Relaxed structures: P63mc AlN(0001)B on F-43m BP(111)A

4 cells of AlN(0001)B on 4 of BP(111)A, with [2-1-10] along [10-1]; the film is strained by +3.2% and +3.2% in the plane and −2.1% along its normal. The learned potential PET-MAD placed the film on the substrate, for up to three pairs of terminations. DFT then relaxed up to 6 Å on each side of the interface, with the rest of the substrate held and the rest of the film rigid, and the same atoms of each slab alone.

The interface (36 Al, 36 B, 36 N and 36 P atoms), relaxed in r2SCAN+rVV10:
144
Lattice="6.4021 0 0 3.201 5.5444 0 0 0 60.48" pbc="T T F"
P 0.039 0.028 7.839
P 3.163 0.027 7.835
P 1.603 2.727 7.83
B 4.802 0.482 8.699
B 1.602 0.927 8.659
B 2.812 3.923 8.694
B 6.796 3.922 8.697
P 1.602 0.925 10.581
P 4.803 0.929 10.577
P 3.204 3.696 10.574
P 6.403 3.696 10.575
B 3.196 1.846 11.222
B 6.41 1.846 11.222
B 4.803 4.628 11.22
B 8.003 4.621 11.256
P 3.201 1.848 13.193
P 6.402 1.848 13.193
P 4.802 4.62 13.193
P 8.003 4.62 13.193
B 0 0 13.846
B 3.201 0 13.846
B 1.601 2.772 13.846
B 4.802 2.772 13.846
P 0 0 15.806
P 3.201 0 15.806
P 1.601 2.772 15.806
P 4.802 2.772 15.806
B 1.601 0.924 16.459
B 4.802 0.924 16.459
B 3.201 3.696 16.459
B 6.402 3.696 16.459
P 1.601 0.924 18.42
P 4.802 0.924 18.42
P 3.201 3.696 18.42
P 6.402 3.696 18.42
B 3.201 1.848 19.073
B 6.402 1.848 19.073
B 4.802 4.62 19.073
B 8.003 4.62 19.073
P 3.201 1.848 21.033
P 6.402 1.848 21.033
P 4.802 4.62 21.033
P 8.003 4.62 21.033
B 0 0 21.687
B 3.201 0 21.687
B 1.601 2.772 21.687
B 4.802 2.772 21.687
P 0 0 23.647
P 3.201 0 23.647
P 1.601 2.772 23.647
P 4.802 2.772 23.647
B 1.601 0.924 24.3
B 4.802 0.924 24.3
B 3.201 3.696 24.3
B 6.402 3.696 24.3
P 6.401 3.696 26.227
P 1.602 0.925 26.275
P 4.798 0.925 26.275
P 3.2 3.692 26.275
B 6.401 1.875 26.906
B 4.825 4.606 26.906
B 7.978 4.606 26.906
B 3.2 1.847 26.951
P 3.199 1.847 28.937
P 6.401 1.879 28.86
P 4.828 4.603 28.861
P 7.974 4.603 28.861
B 3.2 5.543 29.303
B 3.201 0.003 29.661
B 1.603 2.769 29.661
B 4.796 2.768 29.662
P 3.2 5.543 31.189
N 4.805 2.774 31.288
N 7.997 2.774 31.288
N 6.402 5.538 31.288
Al 6.401 3.695 31.866
Al 1.761 1.016 31.96
Al 4.639 1.016 31.96
Al 3.2 3.508 31.96
N 6.401 3.695 33.8
N 1.631 0.941 33.852
N 4.768 0.941 33.852
N 3.2 3.657 33.852
Al 3.2 5.543 34.346
Al 4.807 2.775 34.416
Al 7.994 2.775 34.416
Al 6.401 5.535 34.416
N 4.805 2.773 36.301
N 7.996 2.773 36.301
N 6.4 5.537 36.301
N 9.601 5.543 36.265
Al 1.599 0.922 36.849
Al 4.8 0.922 36.849
Al 3.199 3.695 36.849
Al 6.4 3.695 36.849
N 1.6 0.921 38.753
N 4.801 0.921 38.753
N 3.2 3.693 38.753
N 6.401 3.693 38.753
Al 1.601 2.769 39.283
Al 4.802 2.769 39.283
Al 3.201 5.541 39.283
Al 6.402 5.541 39.283
N 1.599 2.771 41.187
N 4.801 2.771 41.187
N 3.2 5.543 41.187
N 6.401 5.543 41.187
Al 1.599 0.922 41.718
Al 4.8 0.922 41.718
Al 3.199 3.695 41.718
Al 6.4 3.695 41.718
N 1.6 0.921 43.623
N 4.801 0.921 43.623
N 3.2 3.693 43.623
N 6.401 3.693 43.623
Al 1.601 2.769 44.153
Al 4.802 2.769 44.153
Al 3.201 5.541 44.153
Al 6.402 5.541 44.153
N 1.599 2.771 46.057
N 4.801 2.771 46.057
N 3.2 5.543 46.057
N 6.401 5.543 46.057
Al 1.599 0.922 46.588
Al 4.8 0.922 46.588
Al 3.199 3.695 46.588
Al 6.4 3.695 46.588
N 1.578 0.909 48.493
N 4.823 0.909 48.493
N 3.199 3.721 48.492
N 6.4 3.694 48.493
Al 3.2 0.033 48.964
Al 1.629 2.753 48.965
Al 4.771 2.754 48.964
Al 3.201 5.543 49.203
N 4.84 2.795 50.84
N 7.959 2.795 50.84
N 6.398 5.496 50.839
Al 6.4 3.695 50.95
N 6.399 0 51.249
Al 1.805 1.044 51.612
Al 4.593 1.041 51.61
Al 3.199 3.454 51.61
N 3.2 1.844 52.66

The strained slab of P63mc AlN(0001)B alone (36 Al and 36 N atoms), relaxed in r2SCAN+rVV10:
72
Lattice="6.4021 0 0 3.201 5.5444 0 0 0 34.56" pbc="T T F"
N 4.814 2.78 6.759
N 7.982 2.78 6.759
N 6.398 5.523 6.759
Al 6.398 3.694 7.139
Al 1.81 1.045 7.195
Al 4.585 1.045 7.195
Al 3.197 3.448 7.195
N 1.571 0.907 9.065
N 4.824 0.907 9.065
N 3.197 3.725 9.065
N 6.398 3.694 9.102
Al 4.827 2.787 9.568
Al 7.97 2.787 9.568
Al 6.398 5.509 9.568
Al 9.599 5.542 9.614
N 3.197 0.003 11.485
N 1.601 2.767 11.485
N 4.793 2.767 11.485
N 9.599 5.542 11.502
Al 1.596 0.922 12.02
Al 4.797 0.922 12.02
Al 3.197 3.694 12.02
Al 6.398 3.694 12.02
N 1.597 0.92 13.924
N 4.798 0.92 13.924
N 3.198 3.692 13.924
N 6.399 3.692 13.924
Al 1.598 2.768 14.454
Al 4.799 2.768 14.454
Al 3.199 5.541 14.454
Al 6.4 5.541 14.454
N 4.798 2.77 16.358
N 7.999 2.77 16.358
N 6.399 5.543 16.358
N 9.6 5.543 16.358
Al 1.596 0.922 16.89
Al 4.797 0.922 16.89
Al 3.197 3.694 16.89
Al 6.398 3.694 16.89
N 1.597 0.92 18.794
N 4.798 0.92 18.794
N 3.198 3.692 18.794
N 6.399 3.692 18.794
Al 1.598 2.768 19.324
Al 4.799 2.768 19.324
Al 3.199 5.541 19.324
Al 6.4 5.541 19.324
N 4.798 2.77 21.228
N 7.999 2.77 21.228
N 6.399 5.543 21.228
N 9.6 5.543 21.228
Al 1.596 0.922 21.76
Al 4.797 0.922 21.76
Al 3.197 3.694 21.76
Al 6.398 3.694 21.76
N 1.575 0.909 23.664
N 4.82 0.909 23.664
N 3.197 3.72 23.663
N 6.398 3.694 23.664
Al 3.198 0.032 24.135
Al 1.627 2.753 24.136
Al 4.769 2.753 24.135
Al 9.601 5.543 24.374
N 4.838 2.795 26.011
N 7.957 2.794 26.011
N 6.396 5.495 26.01
Al 6.397 3.695 26.121
N 6.396 0 26.421
Al 1.803 1.043 26.783
Al 4.591 1.04 26.781
Al 3.196 3.454 26.781
N 3.198 1.844 27.831

The interface (36 Al, 36 B, 36 N and 36 P atoms), relaxed in r2SCAN+rVV10:
144
Lattice="6.4021 0 0 3.201 5.5444 0 0 0 57.6" pbc="T T F"
B 1.61 0.911 6.866
P 4.811 2.786 7.468
P 0.058 0.032 7.666
P 3.149 0.051 7.686
P 1.617 2.717 7.661
B 4.801 1.017 8.232
B 3.273 3.666 8.244
B 6.343 3.663 8.229
B 1.589 0.945 8.62
P 4.814 0.921 10.261
P 3.205 3.694 10.26
P 6.403 3.687 10.253
P 1.611 0.925 10.45
B 8.004 4.621 10.917
B 3.219 1.847 10.955
B 6.388 1.848 10.962
B 4.801 4.602 10.955
P 3.201 1.848 12.91
P 6.402 1.848 12.91
P 4.802 4.62 12.91
P 8.003 4.62 12.91
B 0 0 13.563
B 3.201 0 13.563
B 1.601 2.772 13.563
B 4.802 2.772 13.563
P 0 0 15.523
P 3.201 0 15.523
P 1.601 2.772 15.523
P 4.802 2.772 15.523
B 1.601 0.924 16.177
B 4.802 0.924 16.177
B 3.201 3.696 16.177
B 6.402 3.696 16.177
P 1.601 0.924 18.137
P 4.802 0.924 18.137
P 3.201 3.696 18.137
P 6.402 3.696 18.137
B 3.201 1.848 18.79
B 6.402 1.848 18.79
B 4.802 4.62 18.79
B 8.003 4.62 18.79
P 3.201 1.848 20.751
P 6.402 1.848 20.751
P 4.802 4.62 20.751
P 8.003 4.62 20.751
B 0 0 21.404
B 3.201 0 21.404
B 1.601 2.772 21.404
B 4.802 2.772 21.404
P 0 0 23.364
P 3.201 0 23.364
P 1.601 2.772 23.364
P 4.802 2.772 23.364
B 1.601 0.924 24.018
B 4.802 0.924 24.018
B 3.201 3.696 24.018
B 6.402 3.696 24.018
P 6.402 3.696 25.937
P 1.604 0.926 25.995
P 4.8 0.926 25.995
P 3.202 3.694 25.995
B 6.404 1.871 26.621
B 4.823 4.61 26.622
B 7.984 4.61 26.622
B 3.203 1.849 26.663
P 3.203 1.85 28.639
P 6.406 1.995 28.576
P 7.879 4.549 28.577
P 4.93 4.55 28.576
Al 0.003 0.002 29.431
B 3.205 0.002 29.371
B 1.603 2.775 29.372
B 4.806 2.775 29.372
N 3.205 0.005 30.993
N 1.606 2.774 30.993
N 4.805 2.774 30.993
N 0.004 0.003 31.267
Al 1.627 0.94 31.629
Al 4.784 0.939 31.629
Al 3.205 3.674 31.629
Al 6.407 3.699 31.564
N 1.625 0.938 33.516
N 4.785 0.939 33.517
N 3.205 3.675 33.517
N 6.406 3.699 33.475
Al 0.004 0.003 34.036
Al 3.205 0.002 34.075
Al 1.604 2.775 34.075
Al 4.806 2.775 34.075
N 0.004 0.003 35.96
N 3.205 0.003 35.96
N 1.604 2.775 35.96
N 4.805 2.775 35.96
Al 1.603 0.926 36.492
Al 4.804 0.926 36.492
Al 3.204 3.698 36.492
Al 6.405 3.698 36.492
N 1.605 0.924 38.396
N 4.806 0.924 38.396
N 3.205 3.697 38.396
N 6.406 3.697 38.396
Al 0.005 0.001 38.926
Al 3.206 0.001 38.926
Al 1.605 2.773 38.926
Al 4.806 2.773 38.926
N 0.004 0.003 40.83
N 3.205 0.003 40.83
N 1.604 2.775 40.83
N 4.805 2.775 40.83
Al 1.603 0.926 41.362
Al 4.804 0.926 41.362
Al 3.204 3.698 41.362
Al 6.405 3.698 41.362
N 1.605 0.924 43.266
N 4.806 0.924 43.266
N 3.205 3.697 43.266
N 6.406 3.697 43.266
Al 0.005 0.001 43.796
Al 3.206 0.001 43.796
Al 1.605 2.773 43.796
Al 4.806 2.773 43.796
N 0.004 0.003 45.7
N 3.205 0.003 45.7
N 1.604 2.775 45.7
N 4.805 2.775 45.7
Al 1.603 0.926 46.231
Al 4.804 0.926 46.231
Al 3.204 3.698 46.231
Al 6.405 3.698 46.231
N 6.406 3.698 48.097
N 1.594 0.921 48.151
N 4.814 0.92 48.151
N 3.204 3.708 48.151
Al 0.004 0.002 48.577
Al 4.852 2.801 48.705
Al 7.96 2.801 48.704
Al 6.405 5.493 48.706
N 0.002 0.003 50.578
N 3.201 0.103 50.555
N 1.684 2.728 50.555
N 4.715 2.725 50.555
Al 1.627 0.945 50.738
Al 4.775 0.943 50.736
Al 3.201 3.669 50.736

The strained slab of P63mc AlN(0001)B alone (36 Al and 36 N atoms), relaxed in r2SCAN+rVV10:
72
Lattice="6.4021 0 0 3.201 5.5444 0 0 0 33.6" pbc="T T F"
Al 4.798 4.62 6.466
N 4.798 2.918 7.35
N 3.324 5.472 7.35
N 6.273 5.472 7.35
N 8 2.772 7.602
Al 4.798 0.924 7.728
Al 1.597 1.03 8.044
Al 3.107 3.643 8.044
Al 6.49 3.643 8.044
N 4.799 0.924 9.719
N 1.598 0.912 9.918
N 3.209 3.702 9.918
N 6.389 3.702 9.918
Al 3.203 0.003 10.399
Al 6.394 0.003 10.399
Al 4.799 2.766 10.399
Al 8 2.772 10.407
N 3.198 0 12.305
N 6.399 0 12.305
N 4.799 2.773 12.305
N 8 2.773 12.305
Al 1.597 0.924 12.836
Al 4.798 0.924 12.836
Al 3.198 3.696 12.836
Al 6.399 3.696 12.836
N 1.598 0.922 14.74
N 4.799 0.922 14.74
N 3.199 3.694 14.74
N 6.4 3.694 14.74
Al 4.8 2.771 15.271
Al 8.001 2.771 15.271
Al 3.2 5.543 15.271
Al 6.401 5.543 15.271
N 3.198 0 17.174
N 6.399 0 17.174
N 4.799 2.773 17.174
N 8 2.773 17.174
Al 1.597 0.924 17.706
Al 4.798 0.924 17.706
Al 3.198 3.696 17.706
Al 6.399 3.696 17.706
N 1.598 0.922 19.61
N 4.799 0.922 19.61
N 3.199 3.694 19.61
N 6.4 3.694 19.61
Al 4.8 2.771 20.141
Al 8.001 2.771 20.141
Al 3.2 5.543 20.141
Al 6.401 5.543 20.141
N 3.198 0 22.044
N 6.399 0 22.044
N 4.799 2.773 22.044
N 8 2.773 22.044
Al 1.597 0.924 22.576
Al 4.798 0.924 22.576
Al 3.198 3.696 22.576
Al 6.399 3.696 22.576
N 6.399 3.696 24.442
N 1.588 0.919 24.495
N 4.807 0.918 24.496
N 3.198 3.706 24.495
Al 6.4 0 24.921
Al 4.846 2.799 25.049
Al 7.954 2.799 25.048
Al 6.398 5.491 25.051
N 6.397 0.001 26.923
N 3.195 0.101 26.899
N 1.678 2.726 26.899
N 4.709 2.723 26.9
Al 1.621 0.943 27.082
Al 4.768 0.941 27.081
Al 3.195 3.666 27.08

The interface (36 Al, 36 B, 36 N and 36 P atoms), relaxed in r2SCAN+rVV10:
144
Lattice="6.4021 0 0 3.201 5.5444 0 0 0 60.48" pbc="T T F"
B 1.61 0.911 7.591
P 4.811 2.786 8.193
P 0.058 0.032 8.392
P 3.149 0.051 8.411
P 1.617 2.717 8.386
B 4.801 1.017 8.958
B 3.273 3.666 8.97
B 6.343 3.663 8.955
B 1.589 0.945 9.346
P 4.814 0.921 10.987
P 3.205 3.694 10.986
P 6.403 3.687 10.978
P 1.611 0.925 11.176
B 8.004 4.621 11.642
B 3.219 1.847 11.681
B 6.388 1.848 11.687
B 4.801 4.602 11.681
P 3.201 1.848 13.635
P 6.402 1.848 13.635
P 4.802 4.62 13.635
P 8.003 4.62 13.635
B 0 0 14.289
B 3.201 0 14.289
B 1.601 2.772 14.289
B 4.802 2.772 14.289
P 0 0 16.249
P 3.201 0 16.249
P 1.601 2.772 16.249
P 4.802 2.772 16.249
B 1.601 0.924 16.902
B 4.802 0.924 16.902
B 3.201 3.696 16.902
B 6.402 3.696 16.902
P 1.601 0.924 18.862
P 4.802 0.924 18.862
P 3.201 3.696 18.862
P 6.402 3.696 18.862
B 3.201 1.848 19.516
B 6.402 1.848 19.516
B 4.802 4.62 19.516
B 8.003 4.62 19.516
P 3.201 1.848 21.476
P 6.402 1.848 21.476
P 4.802 4.62 21.476
P 8.003 4.62 21.476
B 0 0 22.129
B 3.201 0 22.129
B 1.601 2.772 22.129
B 4.802 2.772 22.129
P 0 0 24.09
P 3.201 0 24.09
P 1.601 2.772 24.09
P 4.802 2.772 24.09
B 1.601 0.924 24.743
B 4.802 0.924 24.743
B 3.201 3.696 24.743
B 6.402 3.696 24.743
P 1.599 0.923 26.703
P 4.802 0.923 26.704
P 3.2 3.698 26.704
P 6.401 3.696 26.709
B 3.2 1.848 27.352
B 6.402 1.846 27.373
B 4.799 4.621 27.373
B 8.003 4.62 27.373
P 3.2 1.847 29.3
P 6.402 1.827 29.32
P 4.783 4.632 29.32
P 8.017 4.629 29.32
B 3.201 0.005 30.033
B 1.605 2.769 30.032
B 4.796 2.77 30.031
N 3.2 0.001 31.614
N 1.601 2.771 31.613
N 4.8 2.772 31.612
Al 1.558 0.9 32.142
Al 4.842 0.9 32.142
Al 3.2 3.744 32.141
Al 6.401 3.696 32.155
N 6.401 3.696 34.049
N 1.606 0.927 34.053
N 4.794 0.927 34.053
N 3.2 3.688 34.053
Al 3.2 0.002 34.599
Al 1.602 2.77 34.599
Al 4.798 2.77 34.599
Al 9.602 5.544 34.574
N 4.801 2.772 36.496
N 8.001 2.772 36.496
N 6.401 5.543 36.496
N 9.602 5.544 36.486
Al 1.599 0.923 37.037
Al 4.8 0.923 37.037
Al 3.2 3.696 37.037
Al 6.401 3.696 37.037
N 1.6 0.922 38.941
N 4.801 0.922 38.941
N 3.201 3.694 38.941
N 6.402 3.694 38.941
Al 1.601 2.77 39.472
Al 4.802 2.77 39.472
Al 3.201 5.542 39.472
Al 6.402 5.542 39.472
N -0.001 0 41.376
N 3.2 0 41.376
N 1.6 2.772 41.376
N 4.801 2.772 41.376
Al 1.599 0.923 41.907
Al 4.8 0.923 41.907
Al 3.2 3.696 41.907
Al 6.401 3.696 41.907
N 1.6 0.922 43.811
N 4.801 0.922 43.811
N 3.201 3.694 43.811
N 6.402 3.694 43.811
Al 1.601 2.77 44.342
Al 4.802 2.77 44.342
Al 3.201 5.542 44.342
Al 6.402 5.542 44.342
N -0.001 0 46.246
N 3.2 0 46.246
N 1.6 2.772 46.246
N 4.801 2.772 46.246
Al 1.599 0.923 46.777
Al 4.8 0.923 46.777
Al 3.2 3.696 46.777
Al 6.401 3.696 46.777
N 1.578 0.911 48.681
N 4.823 0.91 48.681
N 3.2 3.722 48.68
N 6.401 3.695 48.681
Al 3.2 0.034 49.152
Al 1.629 2.754 49.153
Al 4.771 2.755 49.153
Al 0.001 0 49.392
N 4.841 2.796 51.028
N 7.96 2.796 51.029
N 6.399 5.497 51.027
Al 6.4 3.696 51.139
N 6.399 0.001 51.438
Al 1.806 1.045 51.8
Al 4.593 1.042 51.798
Al 3.199 3.455 51.799
N 3.201 1.845 52.849
